Relaxed structures: Pm-3m Ca3BiN(100) on C2/c BiVO4(010)

2 cells of Ca3BiN(100) on 2 of BiVO4(010), with [001] along [101]; the film is strained by +4.9% and +4.8% in the plane and −1.9% along its normal. The learned potential PET-MAD placed the film on the substrate, for up to three pairs of terminations. DFT then relaxed up to 6 Å on each side of the interface, with the rest of the substrate held and the rest of the film rigid, and the same atoms of each slab alone.

The interface (26 Bi, 30 Ca, 10 N, 64 O and 16 V atoms), relaxed in r2SCAN+rVV10:
146
Lattice="0.0016 5.1177 0 -10.2208 0 0 0 0 60.48" pbc="T T F"
O -8.204 1.145 6.508
O -3.094 1.145 6.508
O -9.704 3.979 6.513
O -4.593 3.979 6.513
V -8.945 0.001 7.45
V -3.835 0.001 7.45
Bi -6.38 2.563 7.484
Bi -1.269 2.563 7.484
O -7.614 4.291 8.336
O -2.504 4.291 8.336
O -5.145 0.831 8.356
O -0.035 0.831 8.356
O -7.636 1.801 9.295
O -2.525 1.801 9.295
O -5.131 3.321 9.288
O -0.02 3.321 9.288
V -8.942 2.558 10.191
V -3.831 2.558 10.191
Bi -6.384 5.117 10.193
Bi -1.274 5.117 10.193
O -9.627 1.327 11.137
O -4.517 1.327 11.137
O -8.261 3.794 11.131
O -3.151 3.794 11.131
O -7.1 1.288 12.239
O -1.99 1.288 12.239
O -5.674 3.829 12.239
O -0.564 3.829 12.239
Bi -8.943 0 13.155
Bi -3.833 0 13.155
V -6.387 2.559 13.161
V -1.277 2.559 13.161
O -5.11 1.835 14.077
O 0 1.835 14.077
O -7.664 3.282 14.077
O -2.554 3.282 14.077
O -7.665 0.724 15.115
O -2.555 0.724 15.115
O -5.109 4.394 15.115
O 0.001 4.394 15.115
V -6.388 0 16.031
V -1.278 0 16.031
Bi -8.942 2.559 16.036
Bi -3.832 2.559 16.036
O -5.675 1.271 16.953
O -0.565 1.271 16.953
O -7.099 3.847 16.953
O -1.989 3.847 16.953
O -8.23 1.271 18.021
O -3.12 1.271 18.021
O -9.655 3.847 18.021
O -4.544 3.847 18.021
V -8.943 0 18.943
V -3.833 0 18.943
Bi -6.387 2.559 18.938
Bi -1.277 2.559 18.938
O -5.11 0.724 19.859
O 0.001 0.724 19.859
O -7.665 4.394 19.859
O -2.554 4.394 19.859
O -7.665 1.835 20.897
O -2.555 1.835 20.897
O -5.109 3.282 20.897
O 0.001 3.282 20.897
Bi -6.388 0 21.818
Bi -1.278 0 21.818
V -8.942 2.559 21.813
V -3.832 2.559 21.813
O -9.655 1.288 22.735
O -4.545 1.288 22.735
O -8.229 3.83 22.735
O -3.119 3.83 22.735
O -2.013 1.301 23.747
O -7.133 1.258 23.823
O -5.71 3.79 23.838
O -0.534 3.837 23.751
Bi -8.889 0.005 24.637
V -1.26 2.567 24.668
Bi -3.78 0.038 24.755
V -6.362 2.518 24.758
O -5.1 1.814 25.614
O -10.086 1.907 25.56
O -2.408 3.341 25.594
O -7.641 3.3 25.711
O -2.325 0.794 26.33
O -7.518 0.755 26.755
O -4.963 4.337 26.961
O -10.108 4.474 26.968
Bi -8.983 2.59 27.374
V -1.297 0.259 27.541
V -6.383 5.005 27.712
Bi -3.626 2.797 28.148
O -0.824 1.641 28.363
O -7.234 3.756 28.553
O -2.361 4.533 28.637
O -5.756 0.889 28.933
N -4.156 2.919 30.196
Ca -3.812 0.202 30.282
Ca -6.41 2.613 30.313
Bi -6.715 0.177 32.542
Ca -3.768 2.815 32.596
Bi -1.552 0.253 32.731
Ca -9.481 2.806 32.672
Ca -6.634 2.789 34.846
Ca -4.131 0.239 34.937
N -9.258 2.794 34.928
Ca -9.223 0.239 34.958
N -4.116 2.796 34.952
Ca -1.58 2.795 35.07
Bi -6.677 0.238 37.353
Bi -1.567 0.238 37.353
Ca -9.232 2.797 37.353
Ca -4.121 2.797 37.353
Ca -9.233 0.238 39.744
Ca -4.122 0.238 39.744
N -9.232 2.797 39.744
Ca -6.677 2.797 39.744
N -4.121 2.797 39.744
Ca -1.566 2.797 39.744
Bi -6.677 0.238 42.136
Bi -1.567 0.238 42.136
Ca -9.232 2.797 42.136
Ca -4.121 2.797 42.136
Ca -9.233 0.238 44.527
Ca -4.122 0.238 44.527
N -9.232 2.797 44.527
Ca -6.677 2.797 44.527
N -4.121 2.797 44.527
Ca -1.566 2.797 44.527
Bi -6.677 0.238 46.918
Bi -1.567 0.238 46.918
Ca -9.232 2.797 46.918
Ca -4.121 2.797 46.918
Ca -6.691 2.796 49.181
Ca -9.249 0.232 49.327
Ca -4.115 0.239 49.301
N -9.248 2.797 49.285
N -4.149 2.802 49.329
Ca -1.509 2.798 49.413
Bi -6.636 0.227 51.545
Ca -4.354 2.794 51.578
Ca -8.777 2.756 51.7
Bi -1.705 0.274 51.829
Ca -1.239 2.829 53.828
N -9.366 2.976 53.886
Ca -8.887 0.109 53.951

The strained slab of Pm-3m Ca3BiN(100) alone (10 Bi, 30 Ca and 10 N atoms), relaxed in r2SCAN+rVV10:
50
Lattice="0.0016 5.1177 0 -10.2208 0 0 0 0 38.4" pbc="T T F"
Ca -3.807 0.121 7.38
N -4.288 2.971 7.452
Ca -6.383 2.829 7.56
Bi -6.833 0.272 9.524
Ca -3.666 2.758 9.629
Bi -1.519 0.225 9.776
Ca -9.475 2.791 9.759
Ca -6.625 2.797 11.909
Ca -9.238 0.236 12.036
Ca -4.13 0.227 11.995
N -9.265 2.799 12.009
N -4.134 2.796 12.028
Ca -1.584 2.795 12.148
Bi -6.685 0.236 14.417
Bi -1.574 0.236 14.417
Ca -9.239 2.795 14.417
Ca -4.129 2.795 14.417
Ca -9.24 0.236 16.809
Ca -4.13 0.236 16.809
N -9.239 2.795 16.809
Ca -6.684 2.795 16.809
N -4.129 2.795 16.809
Ca -1.573 2.795 16.809
Bi -6.685 0.236 19.2
Bi -1.574 0.236 19.2
Ca -9.239 2.795 19.2
Ca -4.129 2.795 19.2
Ca -9.24 0.236 21.591
Ca -4.13 0.236 21.591
N -9.239 2.795 21.591
Ca -6.684 2.795 21.591
N -4.129 2.795 21.591
Ca -1.573 2.795 21.591
Bi -6.685 0.236 23.983
Bi -1.574 0.236 23.983
Ca -9.239 2.795 23.983
Ca -4.129 2.795 23.983
Ca -6.698 2.795 26.245
N -9.255 2.795 26.349
Ca -9.256 0.23 26.391
Ca -4.123 0.238 26.366
N -4.157 2.801 26.393
Ca -1.516 2.796 26.477
Bi -6.643 0.225 28.61
Ca -4.362 2.792 28.642
Ca -8.784 2.754 28.765
Bi -1.712 0.272 28.894
Ca -1.247 2.827 30.893
Ca -8.895 0.107 31.015
N -9.373 2.975 30.95

The interface (26 Bi, 30 Ca, 10 N, 64 O and 16 V atoms), relaxed in r2SCAN+rVV10:
146
Lattice="0.0016 5.1177 0 -10.2208 0 0 0 0 61.44" pbc="T T F"
O -7.815 1.825 6.976
O -2.704 1.825 6.976
O -10.098 3.327 7.005
O -4.987 3.327 7.005
V -8.946 2.559 7.932
V -3.836 2.559 7.932
Bi -6.378 5.098 7.963
Bi -1.267 5.098 7.963
O -9.769 1.229 8.818
O -4.659 1.229 8.818
O -8.11 3.873 8.829
O -3 3.873 8.829
O -7.146 1.259 9.774
O -2.036 1.259 9.774
O -5.629 3.86 9.775
O -0.518 3.86 9.775
Bi -8.941 0.001 10.678
Bi -3.83 0.001 10.678
V -6.391 2.558 10.674
V -1.28 2.558 10.674
O -5.153 1.871 11.614
O -0.042 1.871 11.614
O -7.624 3.245 11.619
O -2.513 3.245 11.619
O -7.665 0.724 12.706
O -2.555 0.724 12.706
O -5.109 4.394 12.706
O 0.001 4.394 12.706
V -6.388 0 13.622
V -1.278 0 13.622
Bi -8.942 2.559 13.627
Bi -3.832 2.559 13.627
O -5.675 1.271 14.544
O -0.565 1.271 14.544
O -7.099 3.847 14.544
O -1.989 3.847 14.544
O -8.23 1.271 15.611
O -3.12 1.271 15.611
O -9.655 3.847 15.611
O -4.544 3.847 15.611
V -8.943 0 16.533
V -3.833 0 16.533
Bi -6.387 2.559 16.528
Bi -1.277 2.559 16.528
O -5.11 0.724 17.449
O 0.001 0.724 17.449
O -7.665 4.394 17.449
O -2.554 4.394 17.449
O -7.665 1.835 18.488
O -2.555 1.835 18.488
O -5.109 3.282 18.488
O 0.001 3.282 18.488
Bi -6.388 0 19.409
Bi -1.278 0 19.409
V -8.942 2.559 19.404
V -3.832 2.559 19.404
O -9.655 1.288 20.326
O -4.545 1.288 20.326
O -8.229 3.83 20.326
O -3.119 3.83 20.326
O -7.1 1.288 21.394
O -1.99 1.288 21.394
O -5.674 3.829 21.394
O -0.564 3.829 21.394
Bi -8.943 0 22.31
Bi -3.833 0 22.31
V -6.387 2.559 22.315
V -1.277 2.559 22.315
O -5.11 1.835 23.231
O 0 1.835 23.231
O -7.664 3.282 23.231
O -2.554 3.282 23.231
O -2.541 0.776 24.232
O -0.013 4.37 24.225
O -7.549 0.671 24.314
O -5.005 4.408 24.362
V -6.317 0.005 25.245
V -1.281 0.021 25.16
Bi -9.069 2.58 25.187
Bi -3.694 2.632 25.186
O -0.595 1.294 26.047
O -7.081 3.824 26.114
O -2.078 3.943 26.077
O -5.663 1.291 26.231
O -9.647 3.955 26.889
O -8.317 1.393 27.288
O -4.696 3.974 27.324
O -2.936 1.274 27.578
Bi -6.503 2.607 27.883
V -9.015 5.057 27.987
V -3.971 0.091 28.304
Bi -1.217 2.318 28.657
O -7.873 4.269 28.917
O -0.161 0.366 29.001
O -5.071 1.032 29.232
O -3.08 4.327 29.457
N -1.703 2.174 30.713
Ca -3.951 2.48 30.722
Ca -1.317 4.898 30.859
Bi -4.217 4.87 33.044
Ca -1.338 2.278 33.112
Ca -6.974 2.257 33.173
Bi -9.28 4.824 33.25
N -6.763 2.272 35.433
Ca -4.154 2.277 35.359
Ca -1.645 4.835 35.45
N -1.635 2.273 35.465
Ca -6.731 4.828 35.461
Ca -9.316 2.273 35.563
Ca -6.746 2.272 37.86
Ca -1.635 2.272 37.86
Bi -9.3 4.831 37.86
Bi -4.19 4.831 37.86
Ca -9.301 2.272 40.251
N -6.746 2.272 40.251
Ca -4.191 2.272 40.251
N -1.635 2.272 40.251
Ca -6.745 4.831 40.251
Ca -1.635 4.831 40.251
Ca -6.746 2.272 42.642
Ca -1.635 2.272 42.642
Bi -9.3 4.831 42.642
Bi -4.19 4.831 42.642
Ca -9.301 2.272 45.034
N -6.746 2.272 45.034
Ca -4.191 2.272 45.034
N -1.635 2.272 45.034
Ca -6.745 4.831 45.034
Ca -1.635 4.831 45.034
Ca -6.746 2.272 47.425
Ca -1.635 2.272 47.425
Bi -9.3 4.831 47.425
Bi -4.19 4.831 47.425
Ca -4.205 2.272 49.687
N -6.762 2.272 49.792
N -1.663 2.278 49.836
Ca -6.761 4.825 49.834
Ca -1.628 4.833 49.808
Ca -9.244 2.273 49.92
Ca -1.868 2.27 52.085
Bi -4.148 4.82 52.052
Ca -6.291 2.231 52.207
Bi -9.438 4.867 52.336
Ca -8.974 2.304 54.335
N -6.88 2.452 54.393
Ca -6.4 4.702 54.458

The interface (26 Bi, 30 Ca, 10 N, 64 O and 16 V atoms), relaxed in r2SCAN+rVV10:
146
Lattice="0.0016 5.1177 0 -10.2208 0 0 0 0 60.48" pbc="T T F"
O -8.204 1.145 6.922
O -3.094 1.145 6.922
O -9.704 3.979 6.926
O -4.593 3.979 6.926
V -8.945 0.001 7.864
V -3.835 0.001 7.864
Bi -6.38 2.563 7.897
Bi -1.269 2.563 7.897
O -7.614 4.291 8.75
O -2.504 4.291 8.75
O -5.145 0.831 8.77
O -0.035 0.831 8.77
O -7.636 1.801 9.709
O -2.525 1.801 9.709
O -5.131 3.321 9.702
O -0.02 3.321 9.702
V -8.942 2.558 10.605
V -3.831 2.558 10.605
Bi -6.384 5.117 10.607
Bi -1.274 5.117 10.607
O -8.261 3.794 11.544
O -3.151 3.794 11.544
O -9.627 1.327 11.55
O -4.517 1.327 11.55
O -7.1 1.288 12.652
O -1.99 1.288 12.652
O -5.674 3.829 12.652
O -0.564 3.829 12.652
Bi -8.943 0 13.569
Bi -3.833 0 13.569
V -6.387 2.559 13.574
V -1.277 2.559 13.574
O -5.11 1.835 14.49
O 0 1.835 14.49
O -7.664 3.282 14.49
O -2.554 3.282 14.49
O -7.665 0.724 15.529
O -2.555 0.724 15.529
O -5.109 4.394 15.529
O 0.001 4.394 15.529
V -6.388 0 16.445
V -1.278 0 16.445
Bi -8.942 2.559 16.45
Bi -3.832 2.559 16.45
O -5.675 1.271 17.367
O -0.565 1.271 17.367
O -7.099 3.847 17.367
O -1.989 3.847 17.367
O -8.23 1.271 18.435
O -3.12 1.271 18.435
O -9.655 3.847 18.435
O -4.544 3.847 18.435
V -8.943 0 19.356
V -3.833 0 19.356
Bi -6.387 2.559 19.351
Bi -1.277 2.559 19.351
O -5.11 0.724 20.272
O 0.001 0.724 20.272
O -7.665 4.394 20.272
O -2.554 4.394 20.272
O -7.665 1.835 21.311
O -2.555 1.835 21.311
O -5.109 3.282 21.311
O 0.001 3.282 21.311
Bi -6.388 0 22.232
Bi -1.278 0 22.232
V -8.942 2.559 22.227
V -3.832 2.559 22.227
O -9.655 1.288 23.149
O -4.545 1.288 23.149
O -8.229 3.83 23.149
O -3.119 3.83 23.149
O -2.043 1.242 24.119
O -0.502 3.873 24.134
O -5.679 3.808 24.28
O -7.093 1.258 24.372
V -1.256 2.536 24.978
Bi -8.954 5.069 25.003
Bi -3.852 0.044 25.06
V -6.351 2.56 25.267
O -0.023 1.812 25.894
O -2.521 3.255 25.908
O -5.059 1.881 26.2
O -7.57 3.296 26.202
O -2.494 0.62 26.905
O -0.114 4.364 27.136
O -4.702 4.364 27.66
Bi -3.338 2.641 27.925
V -1.309 0.18 28.049
Bi -9.286 2.661 28.101
O -1.042 1.816 28.626
O -6.792 0.523 28.744
V -5.264 0.02 29.101
O -2.225 4.402 29.184
O -4.509 1.492 29.679
Ca -6.823 2.362 30.12
Bi -9.193 4.682 30.324
O -5.314 4.089 30.493
Ca -1.91 4.707 31.636
Ca -4.269 2.197 31.98
N -1.88 2.022 32.215
Ca -9.735 2.097 32.247
N -6.714 1.953 32.287
Ca -6.739 4.704 32.358
Ca -1.921 2.055 34.525
Ca -6.89 2.085 34.58
Bi -9.465 4.617 34.613
Bi -4.31 4.616 34.583
Ca -9.478 2.062 36.953
N -6.922 2.062 36.953
Ca -4.367 2.062 36.953
N -1.812 2.062 36.953
Ca -6.922 4.621 36.953
Ca -1.811 4.621 36.953
Ca -6.922 2.062 39.344
Ca -1.812 2.062 39.344
Bi -9.477 4.621 39.344
Bi -4.366 4.621 39.344
Ca -9.478 2.062 41.736
N -6.922 2.062 41.736
Ca -4.367 2.062 41.736
N -1.812 2.062 41.736
Ca -6.922 4.621 41.736
Ca -1.811 4.621 41.736
Ca -6.922 2.062 44.127
Ca -1.812 2.062 44.127
Bi -9.477 4.621 44.127
Bi -4.366 4.621 44.127
Ca -9.478 2.062 46.518
N -6.922 2.062 46.518
Ca -4.367 2.062 46.518
N -1.812 2.062 46.518
Ca -6.922 4.621 46.518
Ca -1.811 4.621 46.518
Ca -6.857 2.058 48.878
Ca -1.878 2.061 48.931
Bi -9.479 4.62 48.931
Bi -4.376 4.619 48.878
Ca -9.391 2.059 51.073
N -7.015 2.046 51.184
Ca -1.888 4.621 51.214
N -1.519 2.061 51.374
Ca -4.708 2.062 51.52
Ca -6.832 4.628 51.461
Ca -2.176 2.065 53.545
Bi -4.088 4.623 53.523

The strained slab of Pm-3m Ca3BiN(100) alone (10 Bi, 30 Ca and 10 N atoms), relaxed in r2SCAN+rVV10:
50
Lattice="0.0016 5.1177 0 -10.2208 0 0 0 0 38.4" pbc="T T F"
Ca -7.311 2.032 7.372
Bi -9.224 4.591 7.375
Ca -9.839 2.033 9.382
Ca -1.717 4.597 9.509
N -6.663 2.029 9.558
Ca -7.036 4.593 9.729
N -1.921 2.023 9.758
Ca -4.294 2.031 9.85
Ca -7.007 2.033 12.006
Bi -4.372 4.59 11.997
Ca -1.751 2.032 12.056
Bi -9.49 4.591 12.069
Ca -9.49 2.032 14.418
N -6.935 2.032 14.418
Ca -4.38 2.032 14.418
N -1.825 2.032 14.418
Ca -6.934 4.591 14.418
Ca -1.824 4.591 14.418
Ca -6.935 2.032 16.809
Ca -1.825 2.032 16.809
Bi -9.49 4.591 16.809
Bi -4.379 4.591 16.809
Ca -9.49 2.032 19.2
N -6.935 2.032 19.2
Ca -4.38 2.032 19.2
N -1.825 2.032 19.2
Ca -6.934 4.591 19.2
Ca -1.824 4.591 19.2
Ca -6.935 2.032 21.592
Ca -1.825 2.032 21.592
Bi -9.49 4.591 21.592
Bi -4.379 4.591 21.592
Ca -9.49 2.032 23.983
N -6.935 2.032 23.983
Ca -4.38 2.032 23.983
N -1.825 2.032 23.983
Ca -6.934 4.591 23.983
Ca -1.824 4.591 23.983
Ca -6.869 2.028 26.343
Bi -4.389 4.589 26.342
Ca -1.891 2.031 26.396
Bi -9.492 4.591 26.395
Ca -9.404 2.029 28.538
N -7.028 2.017 28.648
Ca -1.901 4.592 28.678
N -1.532 2.031 28.839
Ca -6.845 4.599 28.925
Ca -4.721 2.032 28.985
Ca -2.189 2.035 31.01
Bi -4.101 4.593 30.988
